Relaxed structures from a DFT study of an adlayer of ScCp on Al/Sc-terminated Al3Sc(111)

They can include metastable forms and reference structures, such as a clean host or a free molecule. Learned potentials proposed many of the starting structures, and made any amorphous part.

A slab (Al84C30H30Sc34), relaxed in rev-vdW-DF2 with the first 56 atoms held:
178
Lattice="15.3199 0 0 -7.66 13.2674 0 0 0 27.5" pbc="T T F"
Sc 0 0 6
Al 7.66 0 6
Al 2.736 0.948 6
Al 10.396 0.948 6
Sc 5.471 1.895 6
Al 13.131 1.895 6
Al 0.547 2.843 6
Al 8.207 2.843 6
Al 3.283 3.791 6
Sc 10.943 3.791 6
Al -1.641 4.738 6
Al 6.019 4.738 6
Sc 1.094 5.686 6
Al 8.754 5.686 6
Al -3.83 6.634 6
Al 3.83 6.634 6
Al -1.094 7.581 6
Sc 6.566 7.581 6
Al 1.641 8.529 6
Al 9.301 8.529 6
Sc -3.283 9.477 6
Al 4.377 9.477 6
Al -0.547 10.424 6
Al 7.113 10.424 6
Al -5.471 11.372 6
Sc 2.189 11.372 6
Al -2.736 12.32 6
Al 4.924 12.32 6
Al 6.019 0.316 8.364
Al 13.678 0.316 8.364
Al 1.094 1.264 8.364
Sc 8.754 1.264 8.364
Al 3.83 2.211 8.364
Al 11.49 2.211 8.364
Sc -1.094 3.159 8.364
Al 6.566 3.159 8.364
Al 1.641 4.107 8.364
Al 9.301 4.107 8.364
Sc 4.377 5.054 8.364
Al 12.037 5.054 8.364
Al -0.547 6.002 8.364
Al 7.113 6.002 8.364
Al 2.189 6.95 8.364
Sc 9.848 6.95 8.364
Al -2.736 7.897 8.364
Al 4.924 7.897 8.364
Sc 0 8.845 8.364
Al 7.66 8.845 8.364
Al -4.924 9.793 8.364
Al 2.736 9.793 8.364
Al -2.189 10.74 8.364
Sc 5.471 10.74 8.364
Al 0.547 11.688 8.364
Al 8.207 11.688 8.364
Sc -4.377 12.636 8.364
Al 3.283 12.636 8.364
Sc 12.057 0.638 10.677
Sc 2.191 2.524 10.695
Sc 7.663 4.431 10.695
Sc -2.205 6.314 10.724
Sc 3.29 8.203 10.729
Sc 8.744 10.106 10.685
Al 4.369 0.64 10.774
Al -0.545 1.6 10.78
Al 7.125 1.59 10.772
Al 9.858 2.532 10.768
Al 4.924 3.471 10.766
Al 12.604 3.466 10.776
Al -0.007 4.412 10.781
Al 2.729 5.36 10.785
Al 10.384 5.391 10.8
Al 5.461 6.303 10.761
Al 0.536 7.272 10.779
Al 8.22 7.268 10.798
Al -4.401 8.201 10.802
Al -1.637 9.165 10.78
Al 6.019 9.175 10.761
Al 1.085 10.106 10.787
Al -3.843 11.049 10.77
Al 3.842 11.069 10.766
Sc -1.102 12.029 10.779
Al 6.555 11.989 10.773
Al -5.997 12.944 10.755
Al 1.655 12.961 10.772
Al 7.758 0.102 13.141
Al 10.531 0.924 13.092
Al 2.702 1.038 13.135
Al 8.213 2.938 13.113
Al -1.61 4.594 13.119
Al 6.081 4.718 13.108
Al 3.808 6.601 13.143
Al -1.05 7.648 13.111
Al 1.57 8.562 13.129
Al 4.455 9.617 13.068
Al -0.526 10.354 13.148
Al -5.542 11.252 13.109
Al -2.922 12.349 13.117
Sc -7.591 13.233 13.149
Sc 5.489 1.871 13.209
Al 13.199 1.855 13.197
Al 0.537 2.835 13.176
Al 3.24 3.758 13.162
Sc 10.959 3.775 13.2
Sc 1.068 5.705 13.221
Al 8.734 5.717 13.24
Al 11.361 6.655 13.215
Sc 6.48 7.572 13.151
Sc -3.278 9.485 13.186
Al 7.101 10.4 13.167
Sc 2.182 11.385 13.204
Al 4.977 12.339 13.213
Al 9.252 8.508 13.274
Sc -2.031 6.241 15.313
Sc 3.375 8.44 15.319
Sc -1.209 12.085 15.256
H 7.128 12.907 15.348
Sc 9.035 1.467 15.368
Sc 4.496 4.999 15.391
Sc -4.852 12.647 15.437
H 11.511 3.548 15.655
H 0.857 4.99 15.956
C -7.297 12.847 15.992
H 5.454 2.168 16.335
C 10.813 2.956 16.264
H 8.199 10.64 16.332
H 5.406 10.676 16.267
H 2.816 11.395 16.331
H 0.808 1.729 16.397
H 11.938 1.036 16.521
C -0.036 5.33 16.489
C 0.995 0.682 16.629
H -1.27 3.463 16.601
H 9.129 4.378 16.621
C 8.501 11.651 16.6
H 2.832 2.706 16.694
C 4.6 10.101 16.718
C 3.23 10.472 16.742
C 11.075 1.652 16.768
C 5.038 3.06 16.809
C 9.589 3.411 16.822
C -1.142 4.514 16.853
H 0.399 7.487 16.871
C 3.659 3.337 17.009
C -0.265 6.635 17.002
H -3.403 10.493 16.985
H -0.89 9.576 17.081
C -1.187 10.611 17.235
C -2.516 11.104 17.152
C 5.782 4.157 17.323
H 6.864 4.265 17.299
C 4.725 8.841 17.354
C 2.51 9.443 17.406
C -2.471 12.511 17.373
H 5.655 8.291 17.492
C -0.327 11.702 17.531
H -3.316 13.191 17.486
C 1.886 0.172 17.601
C 10.002 1.292 17.62
C 9.078 2.379 17.65
C 3.549 4.604 17.639
C -2.056 5.316 17.584
H 1.44 9.43 17.601
C -5.874 12.014 17.586
C -1.117 12.878 17.603
C -1.517 6.631 17.673
H 0.747 11.645 17.691
C 4.865 5.11 17.834
C 3.431 8.43 17.781
H 6.889 0.609 17.856
H 2.619 5.09 17.928
H 12.316 4.98 18.002
H 9.912 0.359 18.175
H 8.164 2.429 18.239
H -1.975 7.477 18.184
H -5.334 11.333 18.241
H 2.496 0.768 18.278
H 5.127 6.052 18.309
H 3.185 7.52 18.323

A slab (Al84C35H35Sc35), relaxed in rev-vdW-DF2 with the first 56 atoms held:
189
Lattice="15.3199 0 0 -7.66 13.2674 0 0 0 27.5" pbc="T T F"
Sc 0 0 6
Al 7.66 0 6
Al 2.736 0.948 6
Al 10.396 0.948 6
Sc 5.471 1.895 6
Al 13.131 1.895 6
Al 0.547 2.843 6
Al 8.207 2.843 6
Al 3.283 3.791 6
Sc 10.943 3.791 6
Al -1.641 4.738 6
Al 6.019 4.738 6
Sc 1.094 5.686 6
Al 8.754 5.686 6
Al -3.83 6.634 6
Al 3.83 6.634 6
Al -1.094 7.581 6
Sc 6.566 7.581 6
Al 1.641 8.529 6
Al 9.301 8.529 6
Sc -3.283 9.477 6
Al 4.377 9.477 6
Al -0.547 10.424 6
Al 7.113 10.424 6
Al -5.471 11.372 6
Sc 2.189 11.372 6
Al -2.736 12.32 6
Al 4.924 12.32 6
Al 6.019 0.316 8.364
Al 13.678 0.316 8.364
Al 1.094 1.264 8.364
Sc 8.754 1.264 8.364
Al 3.83 2.211 8.364
Al 11.49 2.211 8.364
Sc -1.094 3.159 8.364
Al 6.566 3.159 8.364
Al 1.641 4.107 8.364
Al 9.301 4.107 8.364
Sc 4.377 5.054 8.364
Al 12.037 5.054 8.364
Al -0.547 6.002 8.364
Al 7.113 6.002 8.364
Al 2.189 6.95 8.364
Sc 9.848 6.95 8.364
Al -2.736 7.897 8.364
Al 4.924 7.897 8.364
Sc 0 8.845 8.364
Al 7.66 8.845 8.364
Al -4.924 9.793 8.364
Al 2.736 9.793 8.364
Al -2.189 10.74 8.364
Sc 5.471 10.74 8.364
Al 0.547 11.688 8.364
Al 8.207 11.688 8.364
Sc -4.377 12.636 8.364
Al 3.283 12.636 8.364
Sc 12.052 0.637 10.68
Sc 2.189 2.527 10.687
Sc 7.667 4.422 10.706
Sc -2.206 6.316 10.732
Sc 3.289 8.205 10.729
Sc 8.746 10.109 10.698
Al 4.371 0.64 10.769
Al -0.549 1.602 10.764
Al 7.126 1.58 10.78
Al 9.858 2.522 10.77
Al 4.924 3.468 10.77
Al 12.598 3.465 10.767
Al -0.003 4.417 10.772
Al 2.732 5.361 10.784
Al 10.392 5.377 10.77
Al 5.466 6.306 10.761
Al 0.538 7.277 10.787
Al 8.206 7.268 10.776
Al -4.384 8.215 10.775
Al -1.635 9.169 10.792
Al 6.023 9.171 10.759
Al 1.081 10.104 10.802
Al -3.841 11.05 10.77
Al 3.839 11.071 10.762
Sc -1.104 12.024 10.781
Al 6.548 11.986 10.776
Al -5.995 12.945 10.752
Al 1.653 12.954 10.783
Al 4.48 9.618 13.036
Al 10.518 0.93 13.111
Al 2.7 1.043 13.1
Al 0.535 2.848 13.137
Al 8.217 2.901 13.135
Al -1.599 4.599 13.089
Al 6.059 4.696 13.096
Al 8.703 5.659 13.131
Al 3.817 6.6 13.135
Al -1.038 7.643 13.117
Al 1.578 8.554 13.143
Al 9.241 8.559 13.139
Al -5.552 11.284 13.136
Al -2.95 12.344 13.106
Sc -7.599 13.259 13.138
Al 7.741 0.059 13.166
Sc 5.485 1.853 13.215
Al 13.184 1.873 13.185
Al 3.235 3.75 13.172
Sc 10.955 3.806 13.201
Sc 1.078 5.703 13.234
Al 11.458 6.638 13.164
Sc 6.505 7.564 13.188
Sc -3.296 9.468 13.218
Al -0.532 10.357 13.182
Al 7.093 10.432 13.186
Sc 2.199 11.369 13.238
Al 4.978 12.35 13.203
H 14.745 0.207 15.259
Sc -1.985 6.19 15.332
Sc 3.443 8.477 15.294
Sc -1.32 12.089 15.284
Sc 8.997 1.376 15.403
Sc 4.489 5.013 15.389
Sc 9.756 6.965 15.409
Sc -4.93 12.774 15.459
H 2.514 11.514 15.83
C 0.308 0.045 15.907
H 1.005 5.113 15.87
H 11.675 3.023 15.958
H 1.051 2.127 16.2
H -1 3.366 16.355
C 0.081 5.329 16.42
C 2.872 10.632 16.377
H 5.085 10.952 16.426
H 7.785 11.142 16.388
C 1.067 1.085 16.511
C 10.917 2.485 16.532
H 11.759 0.412 16.61
H 5.011 2.167 16.561
C 8.246 12.104 16.604
C -0.949 4.394 16.71
H 9.41 9.777 16.685
C 4.22 10.367 16.736
H 7.241 8.196 16.788
H 0.98 9.541 16.837
H -3.834 10.678 16.779
C 10.971 1.11 16.888
C 4.829 3.158 16.977
H 9.407 4.069 16.985
H 0.352 7.462 17.023
C 2.056 9.627 16.964
C -2.906 11.2 17.023
C 9.733 3.036 17.088
H 6.891 4.006 17.089
C -0.243 6.553 17.064
C 8.246 7.922 17.106
C 9.391 8.759 17.061
H -1.449 9.507 17.072
H 2.596 3.246 17.173
C -1.649 10.567 17.215
C 3.564 3.724 17.288
C 5.824 4.131 17.261
C -2.737 12.588 17.29
H 4.149 0.084 17.373
C 1.834 0.518 17.55
C -1.914 5.043 17.52
C 10.505 8.016 17.527
C 4.239 9.195 17.532
C 8.655 6.658 17.609
H -3.799 8.388 17.634
C -0.715 11.557 17.623
C -6.116 12.386 17.604
C 9.818 0.811 17.658
C 5.175 5.299 17.742
C -1.479 6.382 17.739
C 2.898 8.737 17.677
C -1.38 12.807 17.652
C 9.047 2.003 17.779
C 3.776 5.043 17.76
H 8.01 5.8 17.782
H 12.506 4.581 17.919
C 10.05 6.712 17.865
H 0.326 11.383 17.881
H 6.702 0.492 17.959
H 5.121 8.742 17.98
H 2.997 5.723 18.094
H 5.66 6.221 18.057
H 1.924 13.112 18.1
H 2.492 1.061 18.226
H 8.122 2.122 18.34
H 10.653 5.908 18.279
H 2.572 7.875 18.255
H -5.7 11.677 18.317
H -1.984 7.127 18.351

A slab (Al84C35H35Sc35), relaxed in rev-vdW-DF2 with the first 56 atoms held:
189
Lattice="15.3199 0 0 -7.66 13.2674 0 0 0 27.5" pbc="T T F"
Sc 0 0 6
Al 7.66 0 6
Al 2.736 0.948 6
Al 10.396 0.948 6
Sc 5.471 1.895 6
Al 13.131 1.895 6
Al 0.547 2.843 6
Al 8.207 2.843 6
Al 3.283 3.791 6
Sc 10.943 3.791 6
Al -1.641 4.738 6
Al 6.019 4.738 6
Sc 1.094 5.686 6
Al 8.754 5.686 6
Al -3.83 6.634 6
Al 3.83 6.634 6
Al -1.094 7.581 6
Sc 6.566 7.581 6
Al 1.641 8.529 6
Al 9.301 8.529 6
Sc -3.283 9.477 6
Al 4.377 9.477 6
Al -0.547 10.424 6
Al 7.113 10.424 6
Al -5.471 11.372 6
Sc 2.189 11.372 6
Al -2.736 12.32 6
Al 4.924 12.32 6
Al 6.019 0.316 8.364
Al 13.678 0.316 8.364
Al 1.094 1.264 8.364
Sc 8.754 1.264 8.364
Al 3.83 2.211 8.364
Al 11.49 2.211 8.364
Sc -1.094 3.159 8.364
Al 6.566 3.159 8.364
Al 1.641 4.107 8.364
Al 9.301 4.107 8.364
Sc 4.377 5.054 8.364
Al 12.037 5.054 8.364
Al -0.547 6.002 8.364
Al 7.113 6.002 8.364
Al 2.189 6.95 8.364
Sc 9.848 6.95 8.364
Al -2.736 7.897 8.364
Al 4.924 7.897 8.364
Sc 0 8.845 8.364
Al 7.66 8.845 8.364
Al -4.924 9.793 8.364
Al 2.736 9.793 8.364
Al -2.189 10.74 8.364
Sc 5.471 10.74 8.364
Al 0.547 11.688 8.364
Al 8.207 11.688 8.364
Sc -4.377 12.636 8.364
Al 3.283 12.636 8.364
Sc 12.052 0.638 10.68
Sc 2.189 2.527 10.685
Sc 7.666 4.424 10.706
Sc -2.207 6.317 10.733
Sc 3.29 8.207 10.727
Sc 8.747 10.111 10.699
Al 4.372 0.64 10.767
Al -0.55 1.603 10.763
Al 7.126 1.581 10.78
Al 9.857 2.524 10.77
Al 4.924 3.469 10.77
Al 12.598 3.466 10.767
Al -0.004 4.418 10.772
Al 2.731 5.362 10.779
Al 10.391 5.378 10.769
Al 5.467 6.307 10.761
Al 0.537 7.278 10.785
Al 8.206 7.269 10.775
Al -4.384 8.216 10.774
Al -1.634 9.169 10.794
Al 6.024 9.173 10.758
Al 1.081 10.106 10.799
Al -3.841 11.051 10.77
Al 3.839 11.073 10.762
Sc -1.103 12.025 10.78
Al 6.547 11.987 10.777
Al -5.994 12.945 10.751
Al 1.653 12.954 10.783
Al 4.483 9.623 13.034
Al 10.519 0.932 13.112
Al 2.702 1.042 13.094
Al 0.536 2.852 13.137
Al 8.217 2.904 13.135
Al -1.595 4.601 13.09
Al 6.056 4.7 13.105
Al 8.703 5.663 13.13
Al 3.819 6.602 13.126
Al -1.038 7.642 13.122
Al 1.575 8.556 13.13
Al 9.241 8.561 13.136
Al -5.551 11.287 13.143
Al -2.947 12.346 13.103
Sc -7.597 13.264 13.136
Al 7.741 0.06 13.167
Sc 5.485 1.855 13.214
Al 13.185 1.877 13.182
Al 3.232 3.748 13.162
Sc 10.956 3.81 13.2
Sc 1.084 5.705 13.229
Al 11.453 6.641 13.161
Sc 6.506 7.568 13.185
Sc -3.296 9.469 13.218
Al -0.533 10.36 13.183
Al 7.095 10.437 13.191
Sc 2.2 11.368 13.24
Al 4.98 12.355 13.209
H 14.775 0.316 15.248
Sc -2.005 6.186 15.333
Sc 3.431 8.476 15.278
Sc -1.323 12.094 15.286
Sc 8.997 1.378 15.401
Sc 4.45 5.013 15.383
Sc 9.758 6.973 15.408
Sc -4.922 12.792 15.463
H 2.468 11.515 15.789
C 0.329 0.121 15.9
H 0.982 5.177 15.944
H 11.739 2.909 15.98
H 1.13 2.183 16.21
C 2.803 10.625 16.338
H -0.989 3.377 16.37
H 7.74 11.223 16.371
C 1.112 1.138 16.515
C 0.044 5.363 16.479
H 5.01 10.951 16.493
H 5.098 2.198 16.562
C 10.949 2.418 16.552
H 9.312 9.8 16.608
C 8.229 12.17 16.592
H 11.688 0.31 16.673
C -0.974 4.404 16.732
H 0.896 9.526 16.693
H 7.208 8.142 16.782
C 4.133 10.363 16.76
H -3.909 10.778 16.767
C 10.929 1.048 16.927
H 6.973 4.08 16.924
C 1.963 9.615 16.88
C 4.925 3.193 16.974
H 9.51 4.08 16.953
C 9.336 8.794 17.015
C -2.961 11.265 17.009
C 9.782 3.034 17.074
C -0.328 6.575 17.118
H 0.243 7.499 17.102
C 8.226 7.914 17.095
H -1.574 9.511 17.066
C 5.92 4.187 17.174
C -1.733 10.579 17.21
H 2.707 3.247 17.321
C -2.736 12.644 17.284
H 4.183 0.174 17.355
C 3.673 3.743 17.361
C -1.978 5.026 17.514
C 10.484 8.108 17.49
C 4.118 9.186 17.55
C 1.852 0.544 17.558
C 8.69 6.68 17.627
H -3.834 8.52 17.575
C 2.773 8.723 17.627
C -0.763 11.527 17.631
C -6.133 12.42 17.6
C 9.747 0.816 17.677
C 5.283 5.352 17.679
C -1.375 12.804 17.659
C 9.031 2.044 17.764
C 3.894 5.074 17.796
H 8.083 5.803 17.836
C -1.58 6.372 17.754
H 12.44 4.541 17.882
H 5.769 6.288 17.945
C 10.084 6.797 17.867
H 0.267 11.308 17.899
H 6.743 0.469 17.975
H 4.98 8.732 18.035
H 1.797 13.135 18.125
H 2.517 1.064 18.246
H 3.129 5.748 18.173
H 2.423 7.854 18.18
H 8.098 2.215 18.298
H 10.721 6.029 18.299
H -5.742 11.695 18.312
H -2.121 7.103 18.352

A slab (Al84C35H35Sc35), relaxed in rev-vdW-DF2 with the first 56 atoms held:
189
Lattice="15.3199 0 0 -7.66 13.2674 0 0 0 27.5" pbc="T T F"
Sc 0 0 6
Al 7.66 0 6
Al 2.736 0.948 6
Al 10.396 0.948 6
Sc 5.471 1.895 6
Al 13.131 1.895 6
Al 0.547 2.843 6
Al 8.207 2.843 6
Al 3.283 3.791 6
Sc 10.943 3.791 6
Al -1.641 4.738 6
Al 6.019 4.738 6
Sc 1.094 5.686 6
Al 8.754 5.686 6
Al -3.83 6.634 6
Al 3.83 6.634 6
Al -1.094 7.581 6
Sc 6.566 7.581 6
Al 1.641 8.529 6
Al 9.301 8.529 6
Sc -3.283 9.477 6
Al 4.377 9.477 6
Al -0.547 10.424 6
Al 7.113 10.424 6
Al -5.471 11.372 6
Sc 2.189 11.372 6
Al -2.736 12.32 6
Al 4.924 12.32 6
Al 6.019 0.316 8.364
Al 13.678 0.316 8.364
Al 1.094 1.264 8.364
Sc 8.754 1.264 8.364
Al 3.83 2.211 8.364
Al 11.49 2.211 8.364
Sc -1.094 3.159 8.364
Al 6.566 3.159 8.364
Al 1.641 4.107 8.364
Al 9.301 4.107 8.364
Sc 4.377 5.054 8.364
Al 12.037 5.054 8.364
Al -0.547 6.002 8.364
Al 7.113 6.002 8.364
Al 2.189 6.95 8.364
Sc 9.848 6.95 8.364
Al -2.736 7.897 8.364
Al 4.924 7.897 8.364
Sc 0 8.845 8.364
Al 7.66 8.845 8.364
Al -4.924 9.793 8.364
Al 2.736 9.793 8.364
Al -2.189 10.74 8.364
Sc 5.471 10.74 8.364
Al 0.547 11.688 8.364
Al 8.207 11.688 8.364
Sc -4.377 12.636 8.364
Al 3.283 12.636 8.364
Sc 12.055 0.638 10.679
Sc 2.192 2.527 10.687
Sc 7.669 4.425 10.707
Sc -2.204 6.317 10.732
Sc 3.291 8.206 10.729
Sc 8.749 10.11 10.698
Al 4.373 0.64 10.769
Al -0.547 1.603 10.764
Al 7.128 1.582 10.78
Al 9.86 2.524 10.769
Al 4.926 3.47 10.77
Al 12.6 3.466 10.766
Al -0.001 4.417 10.772
Al 2.734 5.362 10.783
Al 10.394 5.379 10.771
Al 5.468 6.307 10.761
Al 0.54 7.279 10.788
Al 8.208 7.269 10.777
Al -4.381 8.216 10.775
Al -1.633 9.17 10.793
Al 6.025 9.172 10.759
Al 1.083 10.105 10.802
Al -3.838 11.051 10.771
Al 3.841 11.072 10.762
Sc -1.1 12.026 10.782
Al 6.55 11.987 10.776
Al -5.992 12.945 10.752
Al 1.656 12.955 10.781
Al 4.483 9.623 13.036
Al 10.524 0.933 13.105
Al 2.705 1.042 13.102
Al 0.54 2.848 13.138
Al 8.221 2.904 13.137
Al -1.594 4.599 13.087
Al 6.062 4.699 13.099
Al 8.708 5.665 13.138
Al 3.821 6.6 13.132
Al -1.034 7.645 13.118
Al 1.583 8.557 13.146
Al 9.244 8.562 13.14
Al -5.548 11.286 13.137
Al -2.942 12.346 13.109
Sc -7.595 13.261 13.138
Al 7.748 0.067 13.165
Sc 5.489 1.856 13.215
Al 13.189 1.874 13.185
Al 3.238 3.751 13.168
Sc 10.96 3.808 13.2
Sc 1.082 5.704 13.234
Al 11.466 6.639 13.164
Sc 6.508 7.566 13.187
Sc -3.292 9.47 13.219
Al -0.528 10.359 13.183
Al 7.097 10.435 13.188
Sc 2.202 11.373 13.236
Al 4.982 12.352 13.205
H 14.761 0.216 15.263
Sc -1.974 6.184 15.333
Sc 3.458 8.473 15.293
Sc -1.304 12.098 15.285
Sc 9.02 1.38 15.4
Sc 4.483 5.011 15.387
Sc 9.778 6.978 15.412
Sc -4.918 12.77 15.462
C 0.323 0.047 15.911
H 1.026 5.129 15.864
H 2.555 11.507 15.857
H 11.724 2.98 15.97
H 1.075 2.126 16.213
H -0.965 3.364 16.347
C 0.101 5.335 16.416
C 2.896 10.617 16.401
H 7.794 11.143 16.38
C 1.085 1.082 16.52
H 5.061 2.159 16.519
C 10.953 2.46 16.541
H 5.112 10.914 16.479
H 11.754 0.372 16.639
C 8.257 12.102 16.603
C -0.922 4.392 16.705
H 9.41 9.774 16.72
H 7.259 8.165 16.818
H 0.989 9.538 16.821
C 4.238 10.333 16.77
H -3.831 10.697 16.766
C 10.977 1.087 16.904
C 4.883 3.146 16.947
H 6.941 4.009 17.003
H 9.467 4.074 16.97
H 0.354 7.469 17.024
C 2.064 9.612 16.963
C -2.9 11.213 17.014
C 9.773 3.036 17.081
C -0.232 6.555 17.064
C 8.269 7.9 17.128
C 9.403 8.752 17.085
H -1.456 9.507 17.058
H 2.655 3.215 17.207
C 5.879 4.123 17.212
C -1.648 10.569 17.207
C 3.623 3.699 17.3
C -2.72 12.598 17.291
H 4.173 0.102 17.372
C -1.89 5.03 17.517
C 10.53 8.018 17.537
C 4.236 9.149 17.549
C 1.847 0.508 17.558
C 8.697 6.636 17.616
H -3.778 8.401 17.641
C -0.708 11.548 17.624
C -6.106 12.377 17.606
C 9.81 0.813 17.664
C 5.235 5.282 17.722
C -1.466 6.372 17.74
C 2.889 8.702 17.671
C -1.363 12.804 17.659
C 9.06 2.019 17.771
C 3.839 5.016 17.777
H 8.063 5.77 17.787
H 12.534 4.56 17.916
C 10.092 6.705 17.865
H 0.331 11.364 17.885
H 6.726 0.484 17.972
H 5.721 6.205 18.031
H 5.109 8.681 18
H 3.066 5.688 18.141
H 1.894 13.121 18.109
H 2.506 1.045 18.238
H 2.548 7.834 18.23
H 8.13 2.158 18.319
H 10.707 5.905 18.269
H -5.693 11.664 18.317
H -1.976 7.111 18.354

A slab (Al84C35H35Sc35), relaxed in rev-vdW-DF2 with the first 56 atoms held:
189
Lattice="15.3199 0 0 -7.66 13.2674 0 0 0 27.5" pbc="T T F"
Sc 0 0 6
Al 7.66 0 6
Al 2.736 0.948 6
Al 10.396 0.948 6
Sc 5.471 1.895 6
Al 13.131 1.895 6
Al 0.547 2.843 6
Al 8.207 2.843 6
Al 3.283 3.791 6
Sc 10.943 3.791 6
Al -1.641 4.738 6
Al 6.019 4.738 6
Sc 1.094 5.686 6
Al 8.754 5.686 6
Al -3.83 6.634 6
Al 3.83 6.634 6
Al -1.094 7.581 6
Sc 6.566 7.581 6
Al 1.641 8.529 6
Al 9.301 8.529 6
Sc -3.283 9.477 6
Al 4.377 9.477 6
Al -0.547 10.424 6
Al 7.113 10.424 6
Al -5.471 11.372 6
Sc 2.189 11.372 6
Al -2.736 12.32 6
Al 4.924 12.32 6
Al 6.019 0.316 8.364
Al 13.678 0.316 8.364
Al 1.094 1.264 8.364
Sc 8.754 1.264 8.364
Al 3.83 2.211 8.364
Al 11.49 2.211 8.364
Sc -1.094 3.159 8.364
Al 6.566 3.159 8.364
Al 1.641 4.107 8.364
Al 9.301 4.107 8.364
Sc 4.377 5.054 8.364
Al 12.037 5.054 8.364
Al -0.547 6.002 8.364
Al 7.113 6.002 8.364
Al 2.189 6.95 8.364
Sc 9.848 6.95 8.364
Al -2.736 7.897 8.364
Al 4.924 7.897 8.364
Sc 0 8.845 8.364
Al 7.66 8.845 8.364
Al -4.924 9.793 8.364
Al 2.736 9.793 8.364
Al -2.189 10.74 8.364
Sc 5.471 10.74 8.364
Al 0.547 11.688 8.364
Al 8.207 11.688 8.364
Sc -4.377 12.636 8.364
Al 3.283 12.636 8.364
Sc 12.054 0.638 10.678
Sc 2.191 2.53 10.688
Sc 7.668 4.424 10.704
Sc -2.205 6.318 10.73
Sc 3.29 8.207 10.728
Sc 8.748 10.111 10.698
Al 4.373 0.641 10.768
Al -0.548 1.604 10.766
Al 7.128 1.581 10.78
Al 9.86 2.524 10.77
Al 4.924 3.47 10.77
Al 12.599 3.466 10.768
Al -0.003 4.418 10.774
Al 2.734 5.364 10.788
Al 10.394 5.376 10.771
Al 5.466 6.309 10.761
Al 0.54 7.278 10.787
Al 8.208 7.269 10.776
Al -4.383 8.215 10.774
Al -1.635 9.171 10.789
Al 6.024 9.171 10.758
Al 1.083 10.104 10.803
Al -3.839 11.052 10.772
Al 3.839 11.072 10.761
Sc -1.101 12.026 10.783
Al 6.55 11.987 10.776
Al -5.994 12.947 10.752
Al 1.655 12.955 10.783
Al 4.481 9.621 13.03
Al 10.522 0.929 13.106
Al 2.703 1.048 13.094
Al 0.537 2.85 13.137
Al 8.215 2.906 13.131
Al -1.601 4.601 13.093
Al 6.061 4.699 13.091
Al 8.705 5.66 13.129
Al 3.815 6.612 13.14
Al -1.033 7.648 13.106
Al 9.243 8.56 13.136
Al -5.547 11.288 13.139
Al -2.944 12.345 13.113
Sc -7.595 13.26 13.141
Al 7.75 0.07 13.165
Sc 5.487 1.855 13.213
Al 13.19 1.874 13.182
Al 3.239 3.757 13.181
Sc 10.954 3.801 13.211
Sc 1.076 5.704 13.238
Al 11.467 6.634 13.164
Sc 6.507 7.566 13.188
Al 1.585 8.557 13.154
Sc -3.293 9.467 13.216
Al -0.527 10.356 13.18
Al 7.096 10.434 13.187
Sc 2.201 11.372 13.238
Al 4.983 12.352 13.202
H 14.766 0.174 15.281
Sc -1.959 6.216 15.33
Sc 3.463 8.501 15.306
Sc -1.292 12.096 15.279
Sc 9.015 1.406 15.399
Sc 4.513 5.037 15.388
Sc 9.767 6.967 15.401
Sc -4.902 12.796 15.453
H 11.641 3.213 15.823
H 1.03 5.077 15.802
C 0.333 0.026 15.926
H 2.546 11.538 15.854
H 1.044 2.12 16.221
H -1.004 3.383 16.346
C 10.919 2.647 16.419
C 0.121 5.322 16.366
C 2.928 10.665 16.398
H 5.14 10.993 16.351
H 7.856 11.117 16.399
H 11.868 0.619 16.514
C 1.08 1.076 16.526
H 5.1 2.224 16.594
H 9.619 9.824 16.587
C 8.3 12.087 16.615
C -0.921 4.412 16.692
C 4.291 10.407 16.701
C 11.059 1.286 16.808
H 7.365 8.38 16.801
H 9.35 4.165 16.9
H 0.455 7.453 16.942
C 4.879 3.211 17
C 9.734 3.153 17.013
C -0.157 6.557 17.01
C 9.55 8.824 17.004
H 1.06 9.577 16.957
C 2.141 9.663 17.027
H -3.702 10.721 16.965
H 2.641 3.229 17.144
C 8.36 8.058 17.105
C -2.779 11.274 17.134
H 6.911 4.125 17.151
H -1.273 9.626 17.222
C 3.59 3.738 17.279
C 5.836 4.217 17.298
C -1.497 10.688 17.308
C -2.639 12.679 17.311
H 4.224 0.154 17.378
C -1.848 5.087 17.523
C 10.631 8.03 17.466
H -3.65 8.344 17.534
C 4.347 9.241 17.505
C 1.869 0.518 17.555
C 9.956 0.951 17.633
C 8.707 6.787 17.635
C -0.575 11.724 17.616
C -6.057 12.382 17.607
C -1.277 12.956 17.603
C 3.75 5.068 17.743
C -1.378 6.418 17.72
C 3.016 8.78 17.709
H 6.788 0.668 17.84
C 9.13 2.107 17.757
C 5.14 5.368 17.754
H 0.48 11.592 17.839
H 8.017 5.976 17.853
C 10.11 6.766 17.856
H 5.249 8.794 17.919
H 12.573 4.648 17.95
H 2.941 5.726 18.051
H 5.589 6.307 18.071
H 2.13 13.254 18.109
H 2.524 1.069 18.227
H 10.676 5.939 18.277
H -1.848 7.177 18.342
H 2.718 7.923 18.308
H -5.625 11.676 18.314
H 8.228 2.195 18.359
